Relaxed structures: I4/mmm TiAl3(001) on Fm-3m ScAs(100)

1 cell of TiAl3(001) on 1 of ScAs(100), with [010] along [011]; the film is strained by +1.4% and +1.4% in the plane and −0.5% along its normal. The learned potential PET-MAD placed the film on the substrate, for up to three pairs of terminations. DFT then relaxed up to 6 Å on each side of the interface, with the rest of the substrate held and the rest of the film rigid, and the same atoms of each slab alone.

The interface (9 Al, 5 As, 5 Sc and 3 Ti atoms), relaxed in r2SCAN+rVV10:
22
Lattice="3.868 0 0 0 3.868 0 0 0 38.4" pbc="T T F"
As 1.936 1.936 7.34
Sc 3.866 0.005 7.521
Sc 1.934 1.936 10.138
As 3.867 0.001 10.16
Sc 0 0 12.878
As 1.934 1.934 12.878
Sc 1.934 1.933 15.579
As 0 3.867 15.588
Sc 0 3.866 18.185
As 1.934 1.932 18.602
Ti 1.934 3.865 20.621
Al 0 1.931 20.717
Al 1.934 1.931 22.755
Al 0 3.865 22.767
Ti 0 1.931 24.881
Al 1.934 3.865 24.875
Al 1.936 1.931 26.995
Al 3.867 3.865 26.995
Al 3.867 1.932 29.066
Ti 1.933 3.864 29.133
Al 1.934 1.932 31.147
Al 3.865 3.868 31.147

The strained slab of I4/mmm TiAl3(001) alone (9 Al and 3 Ti atoms), relaxed in r2SCAN+rVV10:
12
Lattice="3.868 0 0 0 3.868 0 0 0 24" pbc="T T F"
Al 3.866 1.927 6.705
Ti 1.933 3.861 6.801
Al 1.931 1.928 8.861
Al 3.866 3.862 8.861
Ti 3.865 1.929 11.023
Al 1.931 3.863 10.978
Al 1.932 1.929 13.128
Al 3.864 3.864 13.128
Al 3.864 1.931 15.198
Ti 1.93 3.863 15.266
Al 1.93 1.93 17.279
Al 3.861 3.866 17.28

The interface (9 Al, 5 As, 5 Sc and 3 Ti atoms), relaxed in r2SCAN+rVV10:
22
Lattice="3.868 0 0 0 3.868 0 0 0 38.4" pbc="T T F"
As 1.936 1.936 7.153
Sc 3.866 0.005 7.333
As 3.867 0.001 9.972
Sc 1.934 1.936 9.951
Sc 0 0 12.69
As 1.934 1.934 12.69
As 0 0.036 15.412
Sc 1.934 1.964 15.402
Sc 0.003 0.17 18.059
As 1.936 2.055 18.224
Al 1.955 0.666 20.661
Al 0.02 2.62 20.718
Ti 1.953 2.593 22.701
Al 0.02 0.664 22.786
Al 1.953 0.661 24.852
Al 0.019 2.594 24.854
Ti 0.02 0.666 26.957
Al 1.952 2.601 27.022
Al 1.952 0.667 29.154
Al 0.017 2.6 29.154
Ti 1.95 2.598 31.184
Al 0.017 0.664 31.296

The strained slab of I4/mmm TiAl3(001) alone (9 Al and 3 Ti atoms), relaxed in r2SCAN+rVV10:
12
Lattice="3.868 0 0 0 3.868 0 0 0 24" pbc="T T F"
Al 1.956 0.701 6.725
Al 0.021 2.635 6.725
Ti 1.955 2.635 8.701
Al 0.021 0.701 8.809
Al 1.954 0.701 10.851
Al 0.02 2.636 10.851
Ti 0.02 0.702 12.946
Al 1.953 2.636 13.011
Al 1.952 0.702 15.143
Al 0.017 2.636 15.142
Ti 1.95 2.633 17.173
Al 0.017 0.699 17.284
